Relaxed structures: Fm-3m Al(100) on P63/mmc PtSn(10-11)

10 cells of Al(100) on 3 of PtSn(10-11), with [021] along [1-10-1]; the film is strained by +3.9% and −1.6% in the plane and −0.9% along its normal. The learned potential PET-MAD placed the film on the substrate, for up to three pairs of terminations. DFT then relaxed up to 6 Å on each side of the interface, with the rest of the substrate held and the rest of the film rigid, and the same atoms of each slab alone.

The interface (Al60Pt24Sn24), relaxed in r2SCAN+rVV10:
108
Lattice="-6.1921 -6.5315 0 6.1921 -6.5315 0 0 0 35.84" pbc="T T F"
Sn -4.124 -5.199 6.921
Sn 0.004 -5.199 6.921
Sn 4.132 -5.199 6.921
Pt 0.005 -9.956 7.237
Pt -2.059 -3.424 7.237
Pt 2.069 -3.424 7.237
Sn -2.06 -8.313 7.362
Sn 2.068 -8.313 7.362
Sn 0.004 -1.781 7.362
Pt -0.002 -12.432 8.558
Pt -2.066 -5.901 8.558
Pt 2.062 -5.901 8.558
Sn 0.002 -9.95 9.877
Sn -2.062 -3.418 9.877
Sn 2.066 -3.419 9.877
Pt -2.063 -8.135 10.142
Pt 2.065 -8.135 10.142
Pt 0.001 -1.603 10.142
Sn -4.126 -6.339 10.347
Sn 0.002 -6.339 10.347
Sn 4.13 -6.339 10.347
Pt -2.064 -10.445 11.608
Pt 2.064 -10.445 11.608
Pt 0 -3.913 11.608
Sn -2.011 -7.981 12.845
Sn -0.014 -1.423 12.85
Sn 2.079 -8.029 12.888
Pt -4.128 -6.173 13.069
Pt 0.064 -6.238 13.059
Pt 4.1 -6.154 13.163
Sn -2.056 -4.397 13.306
Sn 2.077 -4.381 13.345
Sn -0.01 -10.963 13.424
Pt -4.057 -8.521 14.512
Pt 4.163 -8.449 14.618
Pt -0.047 -8.617 14.668
Sn -0.021 -5.956 15.659
Sn -4.142 -6.023 15.778
Sn 4.075 -6.031 15.95
Pt -2.113 -4.235 16.038
Sn 0.18 -2.845 16.019
Sn 2.079 -9.064 16.217
Sn -2.191 -9.097 16.377
Pt -0.051 -10.871 16.581
Pt 1.892 -4.69 17.32
Pt 0.22 -0.631 17.46
Pt -2.06 -6.457 17.593
Pt 0.583 -7.501 17.772
Al -2.578 -4.143 18.645
Al 1.035 -2.755 18.838
Al 1.103 -9.576 18.931
Al 2.507 -6.602 18.928
Al -0.065 -5.34 18.924
Al -0.267 -11.837 18.971
Al 4.718 -8.054 19.016
Al -4.009 -6.78 19.015
Al 3.534 -4.037 19.05
Al -1.419 -8.185 19.175
Al -0.783 -3.471 20.829
Al 2.92 -8.738 20.926
Al 0.529 -7.375 20.892
Al -1.99 -6.078 20.917
Al -4.455 -4.81 20.891
Al -0.749 -10.011 21.011
Al -3.387 -8.707 20.966
Al 4.178 -6.04 20.98
Al 1.692 -4.789 21.016
Al 0.386 -0.824 21.011
Al -1.4 -8.03 22.938
Al -2.634 -4.117 22.918
Al -0.138 -11.968 22.963
Al 1.076 -9.351 22.956
Al 4.745 -8.046 22.956
Al -3.857 -6.726 22.962
Al 2.305 -6.736 22.954
Al -0.171 -5.427 22.952
Al 3.556 -4.106 22.96
Al 1.032 -2.811 22.964
Al -0.789 -9.997 24.915
Al -3.266 -8.69 24.915
Al 2.926 -8.69 24.915
Al 0.449 -7.384 24.915
Al -2.028 -6.078 24.915
Al 4.165 -6.078 24.915
Al -4.504 -4.771 24.915
Al 1.688 -4.771 24.915
Al -0.789 -3.465 24.915
Al 0.449 -0.853 24.915
Al -0.168 -11.954 26.909
Al 1.07 -9.342 26.909
Al -1.407 -8.035 26.909
Al -3.884 -6.729 26.909
Al 2.308 -6.729 26.909
Al -0.169 -5.423 26.909
Al -2.645 -4.116 26.909
Al 3.547 -4.116 26.909
Al 1.07 -2.81 26.909
Al -1.407 -1.504 26.909
Al -0.789 -9.996 28.925
Al -3.266 -8.69 28.925
Al 2.926 -8.69 28.925
Al 0.449 -7.384 28.925
Al -2.027 -6.077 28.925
Al 4.165 -6.077 28.925
Al -4.504 -4.771 28.925
Al 1.688 -4.771 28.925
Al -0.789 -3.465 28.925
Al 0.449 -0.852 28.925

The strained slab of Fm-3m Al(100) alone (Al60), relaxed in r2SCAN+rVV10:
60
Lattice="-6.1921 -6.5315 0 6.1921 -6.5315 0 0 0 23.04" pbc="T T F"
Al -0.148 -11.934 6.557
Al 1.091 -9.322 6.557
Al -1.386 -8.015 6.557
Al -3.863 -6.709 6.557
Al 2.329 -6.709 6.557
Al -0.148 -5.403 6.557
Al -2.625 -4.096 6.557
Al 3.567 -4.096 6.557
Al 1.091 -2.79 6.557
Al -1.386 -1.484 6.557
Al -0.767 -9.975 8.547
Al -3.244 -8.669 8.547
Al 2.948 -8.669 8.547
Al 0.471 -7.363 8.547
Al -2.005 -6.056 8.547
Al 4.187 -6.056 8.547
Al -4.482 -4.75 8.547
Al 1.71 -4.75 8.547
Al -0.767 -3.444 8.547
Al 0.472 -0.831 8.547
Al -0.148 -11.935 10.545
Al 1.09 -9.323 10.545
Al -1.386 -8.016 10.545
Al -3.863 -6.71 10.545
Al 2.329 -6.71 10.545
Al -0.148 -5.404 10.545
Al -2.625 -4.097 10.545
Al 3.567 -4.097 10.545
Al 1.091 -2.791 10.545
Al -1.386 -1.485 10.545
Al -0.768 -9.976 12.522
Al -3.244 -8.67 12.522
Al 2.948 -8.67 12.522
Al 0.471 -7.364 12.522
Al -2.006 -6.058 12.522
Al 4.186 -6.058 12.522
Al -4.483 -4.751 12.522
Al 1.709 -4.751 12.522
Al -0.768 -3.445 12.522
Al 0.471 -0.832 12.522
Al -0.147 -11.934 14.516
Al 1.091 -9.321 14.516
Al -1.385 -8.015 14.516
Al -3.862 -6.709 14.516
Al 2.33 -6.709 14.516
Al -0.147 -5.402 14.516
Al -2.624 -4.096 14.516
Al 3.568 -4.096 14.516
Al 1.092 -2.79 14.516
Al -1.385 -1.484 14.516
Al -0.767 -9.976 16.532
Al -3.244 -8.67 16.532
Al 2.948 -8.67 16.532
Al 0.471 -7.363 16.532
Al -2.006 -6.057 16.532
Al 4.186 -6.057 16.532
Al -4.483 -4.751 16.532
Al 1.71 -4.751 16.532
Al -0.767 -3.444 16.532
Al 0.471 -0.832 16.532

The interface (Al60Pt24Sn24), relaxed in r2SCAN+rVV10:
108
Lattice="-6.1921 -6.5315 0 6.1921 -6.5315 0 0 0 35.84" pbc="T T F"
Pt -4.126 -7.63 6.65
Pt 0.002 -7.631 6.65
Pt 4.13 -7.63 6.65
Sn -4.123 -5.219 7.504
Sn 0.005 -5.219 7.504
Sn 4.133 -5.219 7.504
Pt 0.005 -10.052 7.9
Pt -2.059 -3.521 7.9
Pt 2.069 -3.521 7.9
Sn -2.059 -8.274 8.102
Sn 2.069 -8.274 8.102
Sn 0.005 -1.742 8.102
Pt 0 -12.357 9.353
Pt -2.064 -5.825 9.353
Pt 2.064 -5.825 9.353
Sn 0.003 -9.921 10.591
Sn -2.061 -3.39 10.591
Sn 2.067 -3.39 10.591
Pt -2.062 -8.132 10.838
Pt 2.066 -8.132 10.838
Pt 0.002 -1.6 10.838
Sn -4.126 -6.342 11.062
Sn 0.002 -6.342 11.062
Sn 4.13 -6.342 11.062
Pt -2.06 -10.449 12.303
Pt 2.062 -10.432 12.302
Pt 0.001 -3.897 12.294
Sn -2.079 -7.943 13.51
Sn 2.051 -7.962 13.57
Sn -0.001 -1.462 13.585
Pt -4.147 -6.157 13.834
Pt 4.153 -6.209 13.818
Pt -0.028 -6.138 13.831
Sn 2.07 -4.426 14.016
Sn -0.008 -10.929 14.1
Sn -2.076 -4.391 14.06
Pt -4.051 -8.524 15.239
Pt -0.083 -8.495 15.232
Pt 4.086 -8.609 15.342
Sn 4.014 -6.184 16.543
Sn -3.969 -6.115 16.537
Sn -0.117 -6 16.601
Pt 2.02 -4.399 16.763
Sn -1.946 -9.387 16.858
Sn 1.85 -9.052 16.893
Sn 0.066 -2.482 16.861
Pt -2.181 -4.154 17.538
Pt 0.029 -11.627 17.81
Al -5.466 -7.203 19.093
Al 3.286 -8.481 19.241
Al 0.744 -7.278 19.158
Al -1.701 -5.946 19.176
Al 1.951 -4.59 19.204
Al -4.136 -4.524 19.215
Al -0.503 -9.758 19.341
Al -2.989 -8.404 19.257
Al 4.431 -5.918 19.357
Al -0.567 -3.321 19.394
Al 0.127 -11.765 21.23
Al -2.379 -10.434 21.175
Al 1.39 -9.17 21.197
Al -1.113 -7.815 21.188
Al 2.533 -6.551 21.153
Al -3.61 -6.476 21.153
Al 0.089 -5.255 21.166
Al 1.376 -2.586 21.157
Al -1.094 -1.294 21.183
Al -2.372 -3.943 21.297
Al 1.965 -4.587 23.143
Al -0.514 -9.774 23.176
Al -2.997 -8.484 23.158
Al 3.241 -8.484 23.182
Al -5.469 -7.179 23.182
Al 0.736 -7.202 23.173
Al -1.77 -5.901 23.193
Al 4.439 -5.862 23.158
Al -4.233 -4.565 23.208
Al -0.481 -3.291 23.181
Al 0.111 -11.758 25.129
Al -2.366 -10.452 25.129
Al 1.349 -9.146 25.129
Al -1.127 -7.839 25.129
Al -3.604 -6.533 25.129
Al 2.588 -6.533 25.129
Al 0.111 -5.227 25.129
Al -2.366 -3.92 25.129
Al 1.349 -2.614 25.129
Al -1.127 -1.308 25.129
Al -0.507 -9.797 27.123
Al -2.984 -8.49 27.123
Al 3.208 -8.49 27.123
Al -5.461 -7.184 27.123
Al 0.732 -7.184 27.123
Al -1.745 -5.878 27.123
Al 4.447 -5.878 27.123
Al -4.222 -4.572 27.123
Al 1.97 -4.572 27.123
Al -0.507 -3.265 27.123
Al 0.111 -11.758 29.139
Al -2.366 -10.451 29.139
Al 1.349 -9.145 29.139
Al -1.127 -7.839 29.139
Al -3.604 -6.532 29.139
Al 2.588 -6.532 29.139
Al 0.111 -5.226 29.139
Al -2.366 -3.92 29.139
Al 1.35 -2.614 29.139
Al -1.127 -1.307 29.139
